Relaxed structures: amorphous Y54Hf46 oxide

A learned potential made each cell by melting and quenching, and DFT then relaxed it at 0 K.

A cell of the glass, with its volume free (Hf17O64Y20), relaxed in r2SCAN+rVV10:
101
Lattice="11.1669 0 0 0 11.1669 0 0 0 11.1669" pbc="T T T"
O 4.637 9.763 0.136
O 2.661 0.707 0.23
Y 9.646 2.427 0.373
O 4.289 6.999 0.387
O 1.822 8.298 0.424
Y 1.943 2.832 0.647
O 8.985 4.444 0.637
O 10.482 7.291 0.573
O 10.583 10.349 0.776
O 5.42 1.612 0.889
Y 6.202 8.606 1.387
O 7.221 6.61 1.54
Y 10.777 5.194 1.593
O 8.794 8.831 1.728
O 0.122 3.096 1.772
Y 3.945 11.012 1.842
O 1.953 5.311 1.911
Hf 0.03 8.613 1.908
O 8.687 1.385 2.025
O 6.915 10.669 2.028
Hf 3.08 6.983 2.059
Hf 6.646 1.491 2.404
O 2.907 2.527 2.674
O 4.244 8.86 2.678
Hf 8.939 10.659 2.666
O 10.279 6.983 3.021
O 1.575 7.977 3.03
Hf 8.207 6.956 3.223
O 4.398 6.359 3.39
O 10.693 9.848 3.465
O 5.185 0.777 3.597
O 2.638 11.071 3.618
Y 1.52 3.865 3.849
O 6.863 8.312 3.779
O 10.551 4.539 3.97
O 7.702 5.241 3.983
O 6.932 2.686 4.123
Hf 3.454 1.584 4.384
Y 5.595 4.846 4.515
O 8.203 10.996 4.492
Hf 4.849 8.289 4.564
Y 1.507 9.526 4.573
Hf 10.928 6.391 4.903
O 3.951 3.555 5.094
O 1.638 5.66 5.059
Y 8.741 3.797 5.247
O 9.016 7.287 5.331
O 1.68 2.105 5.358
Y 6.491 0.885 5.653
O 5.421 6.744 5.714
O 3.239 8.553 5.748
Y 7.912 9.171 5.746
O 5.631 9.761 5.742
O 0.601 7.989 5.956
O 4.332 1.103 6.202
O 10.156 5.311 6.487
O 1.478 10.614 6.456
O 6.867 4.798 6.675
O 7.824 2.316 6.829
Hf 1.049 1.348 7.12
Y 2.202 6.285 7.057
O 10.496 2.363 7.209
Y 3.77 10.316 7.151
Y 3.665 3.153 7.293
O 9.649 8.993 7.28
O 7.466 10.71 7.308
O 1.68 4.137 7.643
Hf 5.869 6.401 7.591
Hf 9.326 6.873 7.583
O 7.376 7.813 7.645
Hf 0.375 9.217 7.683
O 4.122 5.359 7.763
Y 9.025 0.844 8.166
O 0.264 6.956 8.151
O 11.089 0.014 8.285
O 2.643 1.319 8.323
Hf 7.252 3.578 8.355
O 5.469 2.701 8.558
Y 10.909 4.044 8.61
O 8.806 5.06 8.637
O 4.992 8.028 8.731
O 5.167 10.739 8.828
O 2.348 9.54 8.868
Hf 6.725 9.511 8.857
O 6.279 5.297 9.415
O 2.547 6.778 9.458
O 8.467 2.462 9.554
O 9.338 7.337 9.592
O 11.097 9.077 9.738
O 8.358 10.527 9.771
Y 4.468 1.354 10.044
Y 4.113 5.301 10.049
Hf 0.62 7.07 10.158
Hf 3.567 8.522 10.168
O 0.25 2.041 10.275
Y 0.943 11.067 10.299
O 3.471 3.369 10.384
O 0.389 5.107 10.521
O 7.221 8.387 10.563
Y 7.965 6.001 10.703
Hf 9.243 9.037 10.76

A cell of the glass, with its volume free (Hf17O64Y20), relaxed in r2SCAN+rVV10:
101
Lattice="10.9527 0 0 0 10.9527 0 0 0 10.9527" pbc="T T T"
Y 10.559 1.446 0.024
Hf 10.909 5.113 0.222
O 1.902 0.863 0.308
Hf 5.179 4.472 0.327
Y 0.029 8.733 0.376
Y 7.787 7.247 0.469
O 8.741 0.263 0.61
Y 7.389 2.192 0.634
Y 2.976 7.466 0.793
O 3.827 3.067 1.11
O 0.815 3.244 1.166
Hf 5.467 9.945 1.237
O 4.068 5.628 1.554
O 6.603 3.996 1.734
O 1.274 5.874 1.732
O 4.922 8.12 1.653
O 1.696 8.974 1.698
O 9.746 7.561 1.925
O 6.385 0.746 2.047
O 10.686 0.612 2.231
O 9.762 4.757 2.209
O 7.463 9.307 2.188
Y 1.96 0.083 2.366
O 7.351 6.473 2.454
O 8.586 2.207 2.598
Hf 8.655 0.076 2.666
Y 2.727 3.976 2.852
O 4.191 10.543 2.898
Y 10.661 2.79 3.114
Hf 10.866 6.352 3.165
Y 5.201 6.608 3.222
Hf 7.922 4.467 3.258
O 1.683 2.073 3.612
Hf 8.234 8.056 3.639
O 9.595 9.566 3.726
Hf 5.562 1.063 3.858
O 3.344 7.629 3.872
O 4.138 2.429 4.131
O 0.937 4.879 4.3
O 3.691 5.17 4.368
O 9.073 6.193 4.391
O 7.52 0.274 4.483
O 6.49 5.253 4.54
O 6.697 2.692 4.619
O 0.699 7.502 4.632
O 6.335 8.118 4.61
O 1.922 10.392 4.617
O 9.209 3.532 4.72
Hf 3.551 9.323 4.817
Hf 2.365 6.421 5.358
O 4.868 10.785 5.386
Y 10.93 9.491 5.504
Y 2.499 1.507 5.589
Y 5.049 3.924 5.591
Hf 8.261 1.925 5.733
O 9.931 0.682 5.889
O 8.537 8.429 5.924
Y 7.219 6.466 6.128
Y 6.811 9.894 6.147
Y 10.4 4.716 6.162
O 2.838 8.214 6.371
O 0.947 2.932 6.561
O 3.877 2.646 6.931
O 3.73 5.542 6.938
O 6.986 1.152 7.036
O 1.197 5.825 7.041
O 1.541 0.281 7.322
O 9.258 2.968 7.363
O 6.336 4.746 7.443
O 8.918 5.846 7.418
O 10.945 8.562 7.449
Hf 10.8 1.465 7.625
O 5.844 7.569 7.616
Y 2.36 4.031 7.904
Y 9.122 7.912 8.103
O 7.278 9.511 8.209
O 4.304 10.547 8.181
Y 1.714 7.683 8.394
Y 5.434 1.748 8.498
Hf 5.002 5.925 8.496
O 9.64 0.488 9.016
Y 8.173 4.342 9.015
Hf 5.206 9.048 9.119
Hf 2.512 0.112 9.255
O 0.986 1.895 9.254
O 3.837 7.513 9.407
O 3.53 1.897 9.456
O 3.873 4.583 9.639
O 1.419 9.478 9.701
O 1.227 4.368 9.822
Hf 8.065 10.452 9.791
O 6.362 3.277 9.949
O 6.451 0.622 10.142
O 6.248 5.963 10.218
O 9.105 8.715 10.167
O 9.2 5.876 10.3
O 0.836 6.956 10.395
O 9.261 3.151 10.608
O 6.555 8.992 10.634
Hf 2.354 2.849 10.736
O 4.072 9.955 10.701

A cell of the glass, with its volume free (Hf17O64Y20), relaxed in r2SCAN+rVV10:
101
Lattice="11.1436 0 0 0 11.1436 0 0 0 11.1436" pbc="T T T"
Y 1.299 4.877 0.136
O 5.667 0.929 0.174
O 5.426 6.144 0.237
O 3.035 1.402 0.267
O 5.798 3.441 0.496
O 7.202 9.266 0.49
O 10.375 8.939 0.962
O 8.146 6.484 1.106
O 8.234 2.553 1.346
Y 3.487 10.531 1.285
O 10.45 1.162 1.58
Y 6.074 7.729 1.586
O 1.725 8.646 1.666
Y 4.411 4.796 1.811
Hf 6.4 1.889 1.886
Y 1.343 1.97 1.95
O 0.129 4.77 1.989
O 2.451 5.992 2.094
O 4.285 8.802 2.519
O 1.863 0.067 2.552
Y 11.121 9.934 2.731
Y 9.552 6.064 2.792
O 4.919 0.574 2.851
O 5.543 6.086 3.04
Hf 9.424 2.101 3.079
O 5.544 3.27 3.06
O 2.82 3.382 3.056
Hf 2.658 7.873 3.265
O 6.982 8.714 3.255
O 7.592 1.267 3.504
O 8.784 4.061 3.637
Hf 1.428 4.828 3.555
O 0.264 2.807 3.811
O 9.911 8.157 3.753
O 10.357 0.412 4.025
Y 5.434 9.928 4.125
Y 6.697 4.808 4.35
Y 4.139 2.093 4.394
O 1.201 8.904 4.368
O 11.016 5.653 4.569
O 2.495 6.277 4.639
Hf 8.21 8.453 4.767
O 8.237 6.391 4.889
O 3.656 8.947 5.091
O 7.492 10.34 5.232
O 2.335 0.809 5.443
Hf 0.275 1.364 5.438
Hf 7.512 1.218 5.595
O 9.339 2.082 5.585
O 6.137 2.716 5.599
Y 9.693 4.271 5.758
Y 11.058 7.493 5.836
O 5.332 0.203 5.89
O 5.447 5.563 5.978
O 6.409 8.194 6.136
Hf 1.994 9.89 6.058
Y 3.876 7.039 6.301
O 3.708 3.053 6.43
O 0.611 3.211 6.453
O 0.152 10.744 6.489
O 9.206 8.536 6.608
O 7.67 4.406 6.761
O 1.753 8.115 6.942
Hf 5.634 4.016 7.228
O 10.073 5.914 7.228
Hf 6.56 9.908 7.196
Y 7.621 6.599 7.316
O 7.81 0.381 7.407
Y 4.065 1.048 7.42
Hf 2.11 3.788 7.642
O 3.434 5.269 7.741
O 2.63 10.629 7.967
O 4.555 7.922 8.235
Y 9.676 10.394 8.165
O 5.22 10.644 8.605
O 5.303 2.5 8.673
O 2.667 2.238 8.826
O 6.108 5.26 8.797
O 7.512 9.184 8.821
O 0.941 4.648 9.047
O 10.873 0.89 9.13
Hf 10.219 5.508 9.171
Hf 3.514 9.263 9.256
O 8.451 6.502 9.402
O 10.602 8.917 9.451
Y 4.2 6.171 9.617
Hf 1.494 1.02 9.897
O 9.25 3.989 9.989
O 2.53 7.618 10.084
O 8.37 0.235 10.16
Hf 6.587 10.525 10.282
Hf 4.45 2.528 10.471
O 1.929 10.245 10.539
Y 7.314 5.013 10.749
O 11.049 6.538 10.732
Y 9.599 1.905 10.782
O 3.399 4.281 10.816
Y 8.851 8.222 10.76
O 4.671 9.454 10.85
Hf 0.803 8.47 10.9
O 0.747 2.583 11.005
